Relaxed structures: R3m RbIO3(11-20) on P42/mnm SnO2(110)

3 cells of RbIO3(11-20) on 4 of SnO2(110), with [1-102] along [001]; the film is strained by +1.4% and +0.2% in the plane and −0.3% along its normal. The learned potential PET-MAD placed the film on the substrate, for up to three pairs of terminations. DFT then relaxed up to 6 Å on each side of the interface, with the rest of the substrate held and the rest of the film rigid, and the same atoms of each slab alone.

The interface (18 I, 150 O, 18 Rb and 48 Sn atoms), relaxed in r2SCAN+rVV10:
234
Lattice="6.4097 0 0 0 13.4405 0 0 0 51.84" pbc="T T F"
O 3.204 0 6.529
O 6.409 0 6.529
O 3.204 6.721 6.529
O 6.409 6.721 6.529
O 1.602 2.111 7.702
O 4.807 2.111 7.702
O 1.602 4.6 7.699
O 4.806 4.6 7.699
Sn 1.602 6.716 7.694
Sn 4.807 6.716 7.694
O 1.602 8.831 7.702
O 4.807 8.831 7.702
O 1.602 11.32 7.699
O 4.806 11.32 7.699
Sn 1.602 13.437 7.694
Sn 4.807 13.437 7.694
Sn 3.204 3.356 7.965
Sn 6.409 3.356 7.965
Sn 3.204 10.076 7.965
Sn 6.409 10.076 7.965
O 0.001 6.716 9.142
O 3.206 6.716 9.142
O 0.001 13.437 9.142
O 3.206 13.437 9.142
O -0.001 3.359 9.958
O 3.204 3.359 9.958
O -0.001 10.08 9.958
O 3.204 10.08 9.958
O 1.603 1.313 11.235
O 4.807 1.313 11.235
O 1.602 5.403 11.236
O 4.807 5.403 11.236
Sn 0 6.718 11.188
Sn 3.205 6.718 11.188
O 1.603 8.033 11.235
O 4.807 8.033 11.235
O 1.602 12.123 11.236
O 4.807 12.123 11.236
Sn 0 13.438 11.188
Sn 3.205 13.438 11.188
Sn 1.602 3.358 11.278
Sn 4.807 3.358 11.278
Sn 1.602 10.078 11.278
Sn 4.807 10.078 11.278
O 0 3.36 12.534
O 3.205 3.36 12.534
O 0 10.08 12.534
O 3.205 10.08 12.534
O 0 0 13.282
O 3.205 0 13.282
O 0 6.72 13.282
O 3.205 6.72 13.282
Sn 1.602 0 14.588
Sn 4.807 0 14.588
O 1.602 2.054 14.588
O 4.807 2.054 14.588
Sn 0 3.36 14.588
Sn 3.205 3.36 14.588
O 1.602 4.666 14.588
O 4.807 4.666 14.588
Sn 1.602 6.72 14.588
Sn 4.807 6.72 14.588
O 1.602 8.774 14.588
O 4.807 8.774 14.588
Sn 0 10.08 14.588
Sn 3.205 10.08 14.588
O 1.602 11.386 14.588
O 4.807 11.386 14.588
O 0 0 15.894
O 3.205 0 15.894
O 0 6.72 15.894
O 3.205 6.72 15.894
O 0 3.36 16.642
O 3.205 3.36 16.642
O 0 10.08 16.642
O 3.205 10.08 16.642
Sn 0 0 17.948
Sn 3.205 0 17.948
O 1.602 1.306 17.948
O 4.807 1.306 17.948
Sn 1.602 3.36 17.948
Sn 4.807 3.36 17.948
O 1.602 5.414 17.948
O 4.807 5.414 17.948
Sn 0 6.72 17.948
Sn 3.205 6.72 17.948
O 1.602 8.026 17.948
O 4.807 8.026 17.948
Sn 1.602 10.08 17.948
Sn 4.807 10.08 17.948
O 1.602 12.134 17.948
O 4.807 12.134 17.948
O 0 3.36 19.255
O 3.205 3.36 19.255
O 0 10.08 19.255
O 3.205 10.08 19.255
O 0 0 20.003
O 3.205 0 20.003
O 0 6.72 20.003
O 3.205 6.72 20.003
Sn 1.62 0.001 21.28
Sn 4.789 0.002 21.284
O 1.61 2.048 21.284
O 4.801 2.05 21.292
Sn 0.003 3.353 21.32
Sn 3.204 3.36 21.337
O 1.603 4.675 21.317
O 4.808 4.673 21.322
Sn 1.617 6.73 21.266
Sn 4.793 6.724 21.28
O 1.606 8.777 21.287
O 4.799 8.77 21.282
Sn 3.205 10.083 21.343
Sn 6.404 10.077 21.329
O 1.599 11.396 21.322
O 4.805 11.398 21.306
O 0.003 0.024 22.549
O 0.011 6.783 22.533
O 3.193 6.743 22.627
O 3.201 0.014 22.66
O 0.016 3.286 23.355
O 3.192 3.318 23.39
O 6.373 10.041 23.371
O 3.201 10.06 23.386
Sn 6.403 0.018 24.508
O 4.872 5.439 24.534
Sn 0.004 6.744 24.492
Sn 4.827 3.386 24.733
O 1.547 5.435 24.721
Sn 3.215 6.672 24.69
Sn 1.551 10.088 24.731
O 4.842 1.291 24.776
Sn 1.582 3.342 24.762
O 1.588 7.968 24.834
O 4.821 7.968 24.821
Sn 4.779 10.06 24.839
O 1.556 12.198 24.781
O 4.847 12.172 24.755
Sn 3.216 13.432 24.753
O 1.576 1.269 24.856
O 6.397 3.435 25.995
O 3.217 3.486 25.989
O 6.408 10.115 26
O 3.111 10.155 25.964
O 3.419 6.303 26.715
O 3.48 0.06 26.84
I 2.494 5.073 27.787
O 4.433 9.067 27.909
I 2.266 0.14 28.259
O 1.88 1.89 28.275
Rb 5.395 2.278 28.355
I 2.727 9.267 28.407
Rb 5.673 11.366 28.418
Rb 5.611 6.805 28.633
O 2.475 11.066 28.641
O 3.842 4.525 28.83
O 1.882 6.421 28.811
O 3.495 0.114 29.567
O 0.249 0.012 30.166
O 0.237 4.292 30.166
O 3.058 8.892 30.15
O 0.138 9.082 30.16
I 5.449 0.093 31.534
Rb 2.114 2.297 31.491
I 5.462 4.534 31.509
O 5.25 6.339 31.476
O 5.187 1.893 31.576
Rb 2.052 6.795 31.638
I 5.406 9.108 31.557
Rb 2.113 11.215 31.614
O 5.154 10.914 31.663
O 0.193 4.396 32.916
O 0.193 8.876 32.916
O 0.193 13.356 32.916
O 3.395 4.401 33.383
O 3.395 8.881 33.383
O 3.395 13.361 33.383
I 2.175 0.14 34.724
O 1.812 1.942 34.724
Rb 5.283 2.316 34.725
I 2.175 4.62 34.724
O 1.812 6.423 34.724
Rb 5.283 6.796 34.725
I 2.175 9.101 34.724
O 1.812 10.903 34.724
Rb 5.283 11.276 34.725
O 3.398 4.396 36.063
O 3.398 8.876 36.063
O 3.398 13.356 36.063
O 0.191 4.401 36.53
O 0.191 8.881 36.53
O 0.191 13.361 36.53
I 5.38 0.14 37.871
O 5.017 1.942 37.871
Rb 2.078 2.316 37.873
I 5.38 4.62 37.871
O 5.017 6.423 37.871
Rb 2.078 6.796 37.873
I 5.38 9.101 37.871
O 5.017 10.903 37.871
Rb 2.078 11.276 37.873
O 0.193 4.396 39.21
O 0.193 8.876 39.21
O 0.193 13.356 39.21
O 3.395 4.401 39.677
O 3.395 8.881 39.677
O 3.395 13.361 39.677
I 2.168 0.089 41.031
O 1.939 1.911 41.011
Rb 5.239 2.252 41.013
I 2.168 4.57 41.031
O 1.939 6.391 41.011
Rb 5.239 6.732 41.013
I 2.168 9.05 41.031
O 1.939 10.871 41.011
Rb 5.239 11.212 41.013
O 3.273 4.446 42.488
O 3.273 8.927 42.488
O 3.273 13.407 42.488
O 6.38 4.393 42.595
O 6.38 8.873 42.595
O 6.38 13.353 42.595
Rb 2.165 2.302 44.114
Rb 2.165 6.782 44.114
Rb 2.165 11.262 44.114
I 5.582 0.132 44.224
O 5.21 1.928 44.176
I 5.582 4.612 44.224
O 5.21 6.408 44.176
I 5.582 9.092 44.224
O 5.21 10.888 44.176
O 0.652 0.077 45.27
O 0.652 4.558 45.27
O 0.652 9.038 45.27

The strained slab of R3m RbIO3(11-20) alone (18 I, 54 O and 18 Rb atoms), relaxed in r2SCAN+rVV10:
90
Lattice="6.4097 0 0 0 13.4405 0 0 0 32" pbc="T T F"
O 3.788 0.048 7.06
O 3.788 4.529 7.061
O 3.789 9.008 7.062
I 2.325 0.117 8.099
O 1.981 1.906 8.15
I 2.324 4.597 8.1
I 2.324 9.078 8.101
Rb 5.325 2.274 8.194
O 1.981 6.386 8.152
Rb 5.327 6.755 8.194
O 1.981 10.866 8.152
Rb 5.326 11.235 8.194
O 3.126 4.38 9.711
O 3.126 8.861 9.711
O 3.126 13.342 9.71
O 0.027 4.41 9.825
O 0.027 8.891 9.825
O 0.027 13.372 9.825
I 5.338 0.062 11.272
O 5.122 1.869 11.284
Rb 2.003 2.235 11.305
I 5.338 4.542 11.272
O 5.123 6.349 11.283
Rb 2.002 6.716 11.305
I 5.338 9.022 11.272
O 5.122 10.83 11.284
Rb 2.002 11.196 11.304
O 0.144 4.376 12.619
O 0.144 8.856 12.619
O 0.144 13.336 12.619
O 3.346 4.381 13.086
O 3.346 8.861 13.086
O 3.346 13.341 13.086
I 2.126 0.12 14.427
O 1.763 1.923 14.427
Rb 5.234 2.296 14.428
I 2.126 4.601 14.427
O 1.763 6.403 14.427
Rb 5.234 6.776 14.428
I 2.126 9.081 14.427
O 1.763 10.883 14.427
Rb 5.234 11.256 14.428
O 3.349 4.376 15.766
O 3.349 8.856 15.766
O 3.349 13.336 15.766
O 0.141 4.381 16.233
O 0.141 8.861 16.233
O 0.141 13.341 16.233
I 5.331 0.12 17.574
O 4.968 1.923 17.574
Rb 2.029 2.296 17.576
I 5.331 4.601 17.574
O 4.968 6.403 17.574
Rb 2.029 6.776 17.576
I 5.331 9.081 17.574
O 4.968 10.883 17.574
Rb 2.029 11.256 17.576
O 0.144 4.376 18.913
O 0.144 8.856 18.913
O 0.144 13.336 18.913
O 3.346 4.381 19.38
O 3.346 8.861 19.38
O 3.346 13.341 19.38
I 2.119 0.07 20.734
O 1.89 1.891 20.714
Rb 5.19 2.232 20.716
I 2.119 4.55 20.734
O 1.89 6.371 20.714
Rb 5.19 6.712 20.716
I 2.119 9.03 20.734
O 1.89 10.851 20.714
Rb 5.19 11.192 20.716
O 3.224 4.427 22.191
O 3.224 8.907 22.191
O 3.224 13.387 22.191
O 6.331 4.373 22.298
O 6.331 8.853 22.298
O 6.331 13.333 22.298
Rb 2.115 2.282 23.817
Rb 2.115 6.762 23.817
Rb 2.115 11.242 23.817
I 5.533 0.112 23.927
O 5.16 1.908 23.879
I 5.533 4.592 23.927
O 5.16 6.388 23.879
I 5.533 9.072 23.927
O 5.16 10.868 23.879
O 0.603 0.058 24.973
O 0.603 4.538 24.973
O 0.603 9.018 24.973
